Relaxed structures from a DFT study of CH3Cl adsorbed on Si-terminated CoSi2(111)

They can include metastable forms and reference structures, such as a clean host or a free molecule. Learned potentials proposed many of the starting structures, and made any amorphous part.

A slab (CClCo36H3Si72), relaxed in rev-vdW-DF2 with the first 54 atoms held:
113
Lattice="11.3475 0 0 -5.6737 9.8272 0 0 0 27.5" pbc="T T F"
Si 0 2.184 6
Si 3.783 2.184 6
Si 7.565 2.184 6
Si -1.891 5.46 6
Si 1.891 5.46 6
Si 5.674 5.46 6
Si -3.782 8.735 6
Si 0 8.735 6
Si 3.783 8.735 6
Co 1.891 1.092 6.772
Co 5.674 1.092 6.772
Co 9.456 1.092 6.772
Co 0 4.368 6.772
Co 3.783 4.368 6.772
Co 7.565 4.368 6.772
Co -1.891 7.643 6.772
Co 1.891 7.643 6.772
Co 5.674 7.643 6.772
Si 0 0 7.544
Si 3.783 0 7.544
Si 7.565 0 7.544
Si -1.891 3.276 7.544
Si 1.891 3.276 7.544
Si 5.674 3.276 7.544
Si -3.783 6.552 7.544
Si 0 6.552 7.544
Si 3.783 6.552 7.544
Si 1.891 1.092 9.088
Si 5.674 1.092 9.088
Si 9.456 1.092 9.088
Si 0 4.368 9.088
Si 3.783 4.368 9.088
Si 7.565 4.368 9.088
Si -1.891 7.643 9.088
Si 1.891 7.643 9.088
Si 5.674 7.643 9.088
Co 0 0 9.861
Co 3.783 0 9.861
Co 7.565 0 9.861
Co -1.891 3.276 9.861
Co 1.891 3.276 9.861
Co 5.674 3.276 9.861
Co -3.783 6.552 9.861
Co 0 6.552 9.861
Co 3.783 6.552 9.861
Si 0 2.184 10.633
Si 3.783 2.184 10.633
Si 7.565 2.184 10.633
Si -1.891 5.46 10.633
Si 1.891 5.46 10.633
Si 5.674 5.46 10.633
Si -3.782 8.735 10.633
Si 0 8.735 10.633
Si 3.783 8.735 10.633
Si -1.856 3.256 12.193
Si 1.927 3.256 12.193
Si 5.71 3.256 12.193
Si -3.747 6.528 12.193
Si 0.035 6.531 12.193
Si 3.819 6.531 12.193
Si -5.638 9.806 12.193
Si -1.856 9.806 12.193
Si 1.927 9.806 12.195
Co 0.031 2.166 12.936
Co 3.816 2.166 12.936
Co 7.597 2.165 12.939
Co -1.859 5.44 12.938
Co 1.924 5.442 12.936
Co 5.707 5.44 12.939
Co -3.75 8.713 12.935
Co 0.032 8.717 12.939
Co 3.816 8.716 12.939
Si 1.919 1.076 13.703
Si 5.701 1.076 13.714
Si 9.483 1.076 13.713
Si 0.029 4.351 13.711
Si 3.808 4.351 13.712
Si 7.592 4.352 13.717
Si -1.865 7.627 13.714
Si 1.918 7.628 13.713
Si 5.702 7.627 13.715
Si 0.026 2.166 15.255
Si 3.813 2.166 15.255
Si 7.593 2.168 15.258
Si -1.862 5.442 15.256
Si 1.919 5.448 15.253
Si 5.701 5.442 15.257
Si -3.754 8.715 15.252
Si 0.028 8.72 15.257
Si 3.812 8.719 15.258
Co 1.918 1.073 15.998
Co 5.701 1.077 16.017
Co 9.482 1.077 16.017
Co 0.032 4.351 16.014
Co 3.804 4.351 16.015
Co 7.592 4.351 16.021
Co -1.864 7.627 16.017
Co 1.918 7.631 16.016
Co 5.701 7.627 16.018
Si -1.865 3.264 16.699
Si 1.912 3.252 16.689
Si 5.691 3.264 16.698
Si -3.761 6.539 16.697
Si 0.021 6.538 16.692
Si 3.803 6.537 16.692
Si -5.649 9.818 16.693
Si -1.874 9.817 16.693
Si 1.913 9.816 16.698
H 0.998 5.307 19.441
H 2.8 5.291 19.47
Cl 1.877 3.11 19.644
C 1.888 4.888 19.923
H 1.873 5.056 21.003

A slab (CClCo36H3Si72), relaxed in rev-vdW-DF2 with the first 54 atoms held:
113
Lattice="11.3475 0 0 -5.6737 9.8272 0 0 0 27.5" pbc="T T F"
Si 0 2.184 6
Si 3.783 2.184 6
Si 7.565 2.184 6
Si -1.891 5.46 6
Si 1.891 5.46 6
Si 5.674 5.46 6
Si -3.782 8.735 6
Si 0 8.735 6
Si 3.783 8.735 6
Co 1.891 1.092 6.772
Co 5.674 1.092 6.772
Co 9.456 1.092 6.772
Co 0 4.368 6.772
Co 3.783 4.368 6.772
Co 7.565 4.368 6.772
Co -1.891 7.643 6.772
Co 1.891 7.643 6.772
Co 5.674 7.643 6.772
Si 0 0 7.544
Si 3.783 0 7.544
Si 7.565 0 7.544
Si -1.891 3.276 7.544
Si 1.891 3.276 7.544
Si 5.674 3.276 7.544
Si -3.783 6.552 7.544
Si 0 6.552 7.544
Si 3.783 6.552 7.544
Si 1.891 1.092 9.088
Si 5.674 1.092 9.088
Si 9.456 1.092 9.088
Si 0 4.368 9.088
Si 3.783 4.368 9.088
Si 7.565 4.368 9.088
Si -1.891 7.643 9.088
Si 1.891 7.643 9.088
Si 5.674 7.643 9.088
Co 0 0 9.861
Co 3.783 0 9.861
Co 7.565 0 9.861
Co -1.891 3.276 9.861
Co 1.891 3.276 9.861
Co 5.674 3.276 9.861
Co -3.783 6.552 9.861
Co 0 6.552 9.861
Co 3.783 6.552 9.861
Si 0 2.184 10.633
Si 3.783 2.184 10.633
Si 7.565 2.184 10.633
Si -1.891 5.46 10.633
Si 1.891 5.46 10.633
Si 5.674 5.46 10.633
Si -3.782 8.735 10.633
Si 0 8.735 10.633
Si 3.783 8.735 10.633
Si -1.857 3.254 12.193
Si 1.927 3.256 12.193
Si 5.709 3.256 12.193
Si -3.748 6.531 12.193
Si 0.036 6.53 12.193
Si 3.821 6.532 12.193
Si -5.638 9.805 12.193
Si -1.855 9.806 12.195
Si 1.928 9.805 12.193
Co 0.033 2.163 12.936
Co 3.814 2.165 12.939
Co 7.596 2.164 12.936
Co -1.86 5.441 12.936
Co 1.927 5.442 12.935
Co 5.707 5.441 12.939
Co -3.75 8.716 12.939
Co 0.033 8.716 12.939
Co 3.816 8.716 12.939
Si 1.918 1.076 13.714
Si 5.7 1.076 13.713
Si 9.483 1.077 13.711
Si 0.027 4.352 13.703
Si 3.81 4.353 13.714
Si 7.594 4.351 13.712
Si -1.864 7.628 13.713
Si 1.919 7.627 13.715
Si 5.701 7.628 13.717
Si 0.031 2.166 15.255
Si 3.81 2.167 15.258
Si 7.589 2.165 15.253
Si -1.863 5.446 15.255
Si 1.923 5.445 15.252
Si 5.704 5.443 15.257
Si -3.755 8.718 15.258
Si 0.029 8.717 15.258
Si 3.812 8.72 15.256
Co 1.918 1.076 16.017
Co 5.698 1.075 16.017
Co 9.481 1.081 16.014
Co 7.596 4.348 16.015
Co 0.029 4.354 15.999
Co 3.81 4.352 16.017
Co -1.865 7.628 16.017
Co 1.919 7.627 16.018
Co 5.702 7.628 16.021
Si -1.86 3.268 16.689
Si 1.909 3.266 16.693
Si 5.696 3.264 16.692
Si -3.759 6.535 16.699
Si 0.021 6.534 16.693
Si 3.805 6.539 16.697
Si -5.656 9.818 16.698
Si -1.87 9.814 16.698
Si 1.914 9.816 16.692
H 7.273 3.019 19.427
H 8.161 1.451 19.478
Cl -1.729 3.319 19.648
C 8.067 2.449 19.921
H 7.903 2.391 21.001

A slab (CClCo36H3Si72), relaxed in rev-vdW-DF2 with the first 54 atoms held:
113
Lattice="11.3475 0 0 -5.6737 9.8272 0 0 0 27.5" pbc="T T F"
Si 0 2.184 6
Si 3.783 2.184 6
Si 7.565 2.184 6
Si -1.891 5.46 6
Si 1.891 5.46 6
Si 5.674 5.46 6
Si -3.782 8.735 6
Si 0 8.735 6
Si 3.783 8.735 6
Co 1.891 1.092 6.772
Co 5.674 1.092 6.772
Co 9.456 1.092 6.772
Co 0 4.368 6.772
Co 3.783 4.368 6.772
Co 7.565 4.368 6.772
Co -1.891 7.643 6.772
Co 1.891 7.643 6.772
Co 5.674 7.643 6.772
Si 0 0 7.544
Si 3.783 0 7.544
Si 7.565 0 7.544
Si -1.891 3.276 7.544
Si 1.891 3.276 7.544
Si 5.674 3.276 7.544
Si -3.783 6.552 7.544
Si 0 6.552 7.544
Si 3.783 6.552 7.544
Si 1.891 1.092 9.088
Si 5.674 1.092 9.088
Si 9.456 1.092 9.088
Si 0 4.368 9.088
Si 3.783 4.368 9.088
Si 7.565 4.368 9.088
Si -1.891 7.643 9.088
Si 1.891 7.643 9.088
Si 5.674 7.643 9.088
Co 0 0 9.861
Co 3.783 0 9.861
Co 7.565 0 9.861
Co -1.891 3.276 9.861
Co 1.891 3.276 9.861
Co 5.674 3.276 9.861
Co -3.783 6.552 9.861
Co 0 6.552 9.861
Co 3.783 6.552 9.861
Si 0 2.184 10.633
Si 3.783 2.184 10.633
Si 7.565 2.184 10.633
Si -1.891 5.46 10.633
Si 1.891 5.46 10.633
Si 5.674 5.46 10.633
Si -3.782 8.735 10.633
Si 0 8.735 10.633
Si 3.783 8.735 10.633
Si -1.855 3.255 12.193
Si 1.928 3.254 12.193
Si 5.711 3.256 12.193
Si -3.748 6.532 12.193
Si 0.036 6.531 12.193
Si 3.82 6.531 12.193
Si -5.637 9.805 12.193
Si -1.856 9.805 12.193
Si 1.928 9.806 12.195
Co 0.033 2.163 12.936
Co 3.817 2.164 12.936
Co 7.598 2.165 12.939
Co -1.861 5.442 12.935
Co 1.925 5.441 12.936
Co 5.707 5.442 12.938
Co -3.75 8.716 12.939
Co 0.033 8.716 12.939
Co 3.816 8.716 12.94
Si 1.919 1.078 13.712
Si 5.702 1.076 13.713
Si 9.484 1.076 13.714
Si 0.028 4.352 13.703
Si 3.809 4.351 13.711
Si 7.592 4.353 13.714
Si -1.864 7.627 13.714
Si 1.919 7.628 13.714
Si 5.702 7.628 13.717
Si 0.027 2.166 15.256
Si 3.816 2.165 15.253
Si 7.595 2.167 15.257
Si -1.865 5.445 15.252
Si 1.921 5.446 15.256
Si 5.702 5.444 15.256
Si -3.754 8.72 15.257
Si 0.03 8.718 15.257
Si 3.813 8.718 15.259
Co 1.92 1.082 16.015
Co 5.704 1.075 16.017
Co 9.484 1.076 16.017
Co 3.807 4.348 16.013
Co 0.025 4.354 15.999
Co 7.592 4.352 16.017
Co -1.864 7.628 16.017
Co 1.919 7.628 16.017
Co 5.701 7.628 16.022
Si -1.865 3.265 16.694
Si 1.904 3.269 16.689
Si 5.695 3.265 16.691
Si -3.76 6.539 16.697
Si 0.023 6.534 16.694
Si 3.803 6.534 16.698
Si -5.649 9.819 16.699
Si -1.871 9.815 16.692
Si 1.914 9.814 16.698
H 3.295 1.524 19.404
H 4.157 3.105 19.503
Cl 1.8 3.353 19.647
C 3.354 2.489 19.921
H 3.474 2.354 21

A slab (CClCo36H3Si72), relaxed in rev-vdW-DF2 with the first 54 atoms held:
113
Lattice="11.3475 0 0 -5.6737 9.8272 0 0 0 27.5" pbc="T T F"
Si 0 2.184 6
Si 3.783 2.184 6
Si 7.565 2.184 6
Si -1.891 5.46 6
Si 1.891 5.46 6
Si 5.674 5.46 6
Si -3.782 8.735 6
Si 0 8.735 6
Si 3.783 8.735 6
Co 1.891 1.092 6.772
Co 5.674 1.092 6.772
Co 9.456 1.092 6.772
Co 0 4.368 6.772
Co 3.783 4.368 6.772
Co 7.565 4.368 6.772
Co -1.891 7.643 6.772
Co 1.891 7.643 6.772
Co 5.674 7.643 6.772
Si 0 0 7.544
Si 3.783 0 7.544
Si 7.565 0 7.544
Si -1.891 3.276 7.544
Si 1.891 3.276 7.544
Si 5.674 3.276 7.544
Si -3.783 6.552 7.544
Si 0 6.552 7.544
Si 3.783 6.552 7.544
Si 1.891 1.092 9.088
Si 5.674 1.092 9.088
Si 9.456 1.092 9.088
Si 0 4.368 9.088
Si 3.783 4.368 9.088
Si 7.565 4.368 9.088
Si -1.891 7.643 9.088
Si 1.891 7.643 9.088
Si 5.674 7.643 9.088
Co 0 0 9.861
Co 3.783 0 9.861
Co 7.565 0 9.861
Co -1.891 3.276 9.861
Co 1.891 3.276 9.861
Co 5.674 3.276 9.861
Co -3.783 6.552 9.861
Co 0 6.552 9.861
Co 3.783 6.552 9.861
Si 0 2.184 10.633
Si 3.783 2.184 10.633
Si 7.565 2.184 10.633
Si -1.891 5.46 10.633
Si 1.891 5.46 10.633
Si 5.674 5.46 10.633
Si -3.782 8.735 10.633
Si 0 8.735 10.633
Si 3.783 8.735 10.633
Si -1.856 3.256 12.193
Si 1.927 3.256 12.193
Si 5.71 3.256 12.193
Si -3.747 6.528 12.193
Si 0.035 6.531 12.193
Si 3.82 6.531 12.193
Si -5.637 9.806 12.193
Si -1.856 9.806 12.193
Si 1.927 9.806 12.195
Co 0.032 2.166 12.936
Co 3.817 2.166 12.936
Co 7.597 2.165 12.939
Co -1.859 5.44 12.939
Co 1.924 5.442 12.936
Co 5.707 5.44 12.939
Co -3.75 8.713 12.935
Co 0.032 8.717 12.939
Co 3.816 8.716 12.939
Si 1.919 1.076 13.703
Si 5.701 1.076 13.714
Si 9.483 1.076 13.713
Si 0.029 4.351 13.712
Si 3.808 4.351 13.712
Si 7.592 4.352 13.717
Si -1.864 7.627 13.714
Si 1.919 7.628 13.713
Si 5.702 7.627 13.715
Si 0.026 2.166 15.255
Si 3.814 2.166 15.255
Si 7.594 2.168 15.258
Si -1.862 5.441 15.257
Si 1.92 5.448 15.253
Si 5.702 5.442 15.256
Si -3.754 8.714 15.252
Si 0.028 8.719 15.258
Si 3.812 8.719 15.258
Co 1.918 1.073 15.998
Co 5.701 1.077 16.017
Co 9.483 1.077 16.017
Co 0.032 4.351 16.015
Co 3.804 4.351 16.014
Co 7.592 4.351 16.021
Co -1.864 7.627 16.017
Co 1.918 7.631 16.017
Co 5.701 7.627 16.018
Si -1.865 3.264 16.699
Si 1.913 3.252 16.689
Si 5.691 3.264 16.698
Si -3.76 6.539 16.697
Si 0.022 6.538 16.693
Si 3.804 6.537 16.692
Si -5.648 9.818 16.693
Si -1.874 9.817 16.693
Si 1.913 9.815 16.698
H 1.036 5.3 19.458
H 2.839 5.283 19.462
Cl 1.917 3.102 19.646
C 1.933 4.88 19.927
H 1.932 5.045 21.008

A slab (CClCo36H3Si72), relaxed in rev-vdW-DF2 with the first 54 atoms held:
113
Lattice="11.3475 0 0 -5.6737 9.8272 0 0 0 27.5" pbc="T T F"
Si 0 2.184 6
Si 3.783 2.184 6
Si 7.565 2.184 6
Si -1.891 5.46 6
Si 1.891 5.46 6
Si 5.674 5.46 6
Si -3.782 8.735 6
Si 0 8.735 6
Si 3.783 8.735 6
Co 1.891 1.092 6.772
Co 5.674 1.092 6.772
Co 9.456 1.092 6.772
Co 0 4.368 6.772
Co 3.783 4.368 6.772
Co 7.565 4.368 6.772
Co -1.891 7.643 6.772
Co 1.891 7.643 6.772
Co 5.674 7.643 6.772
Si 0 0 7.544
Si 3.783 0 7.544
Si 7.565 0 7.544
Si -1.891 3.276 7.544
Si 1.891 3.276 7.544
Si 5.674 3.276 7.544
Si -3.783 6.552 7.544
Si 0 6.552 7.544
Si 3.783 6.552 7.544
Si 1.891 1.092 9.088
Si 5.674 1.092 9.088
Si 9.456 1.092 9.088
Si 0 4.368 9.088
Si 3.783 4.368 9.088
Si 7.565 4.368 9.088
Si -1.891 7.643 9.088
Si 1.891 7.643 9.088
Si 5.674 7.643 9.088
Co 0 0 9.861
Co 3.783 0 9.861
Co 7.565 0 9.861
Co -1.891 3.276 9.861
Co 1.891 3.276 9.861
Co 5.674 3.276 9.861
Co -3.783 6.552 9.861
Co 0 6.552 9.861
Co 3.783 6.552 9.861
Si 0 2.184 10.633
Si 3.783 2.184 10.633
Si 7.565 2.184 10.633
Si -1.891 5.46 10.633
Si 1.891 5.46 10.633
Si 5.674 5.46 10.633
Si -3.782 8.735 10.633
Si 0 8.735 10.633
Si 3.783 8.735 10.633
Si -1.855 3.256 12.193
Si 1.928 3.256 12.193
Si 5.709 3.256 12.193
Si -3.748 6.531 12.193
Si 0.037 6.531 12.193
Si 3.819 6.529 12.193
Si -5.638 9.806 12.193
Si -1.855 9.807 12.195
Si 1.927 9.806 12.193
Co 0.034 2.166 12.936
Co 3.815 2.165 12.939
Co 7.596 2.166 12.936
Co -1.859 5.443 12.936
Co 1.925 5.441 12.938
Co 5.706 5.44 12.939
Co -3.75 8.717 12.939
Co 0.034 8.717 12.939
Co 3.815 8.713 12.935
Si 1.919 1.077 13.714
Si 5.701 1.077 13.713
Si 9.484 1.076 13.703
Si 0.026 4.352 13.711
Si 3.81 4.352 13.717
Si 7.594 4.351 13.712
Si -1.864 7.628 13.713
Si 1.919 7.627 13.715
Si 5.701 7.627 13.714
Si 0.031 2.166 15.255
Si 3.811 2.168 15.258
Si 7.591 2.167 15.255
Si -1.863 5.448 15.253
Si 1.92 5.442 15.256
Si 5.703 5.442 15.257
Si -3.754 8.72 15.257
Si 0.03 8.72 15.258
Si 3.811 8.715 15.252
Co 1.919 1.077 16.017
Co 5.7 1.077 16.017
Co 9.483 1.074 15.999
Co 0.022 4.351 16.013
Co 3.81 4.351 16.021
Co 7.598 4.351 16.015
Co -1.864 7.631 16.017
Co 1.919 7.627 16.018
Co 5.701 7.628 16.017
Si -1.869 3.252 16.689
Si 1.908 3.265 16.698
Si 5.7 3.264 16.699
Si -3.761 6.538 16.692
Si 0.021 6.537 16.692
Si 3.805 6.539 16.697
Si -5.656 9.817 16.693
Si -1.869 9.816 16.698
Si 1.917 9.818 16.694
H -2.599 5.354 19.328
H -0.817 5.254 19.582
Cl 9.487 3.121 19.651
C -1.797 4.899 19.919
H -1.941 5.08 20.988
